Relaxed structures: I41md NbAs(001) on P-3m1 SrMg2N2(10-11)

4 cells of NbAs(001) on 2 of SrMg2N2(10-11), with [010] along [1-210]; the film is strained by +4.3% and +2.2% in the plane and −2.7% along its normal. The learned potential PET-MAD placed the film on the substrate, for up to three pairs of terminations. DFT then relaxed up to 6 Å on each side of the interface, with the rest of the substrate held and the rest of the film rigid, and the same atoms of each slab alone.

The strained slab of I41md NbAs(001) alone (16 As and 16 Nb atoms), relaxed in r2SCAN+rVV10:
32
Lattice="3.6027 0 0 0 14.1214 0 0 0 22.4" pbc="T T F"
Nb 0.91 1.564 6.562
Nb 0.91 5.094 6.562
Nb 0.91 8.624 6.562
Nb 0.91 12.155 6.562
As 2.712 3.329 6.894
As 2.712 6.859 6.894
As 2.712 10.39 6.894
As 2.712 13.92 6.894
Nb 2.716 1.564 8.955
Nb 2.716 5.094 8.955
Nb 2.716 8.624 8.955
Nb 2.716 12.155 8.955
As 0.914 3.329 9.929
As 0.914 6.859 9.929
As 0.914 10.39 9.929
As 0.914 13.92 9.929
Nb 2.715 3.329 11.855
Nb 2.715 6.859 11.855
Nb 2.715 10.39 11.855
Nb 2.715 13.92 11.855
As 0.914 1.562 12.793
As 0.914 5.093 12.793
As 0.914 8.623 12.793
As 0.914 12.153 12.793
Nb 0.916 3.327 14.771
Nb 0.916 6.857 14.771
Nb 0.916 10.387 14.771
Nb 0.916 13.918 14.771
As 2.713 1.561 15.658
As 2.713 5.092 15.658
As 2.713 8.622 15.658
As 2.713 12.152 15.658
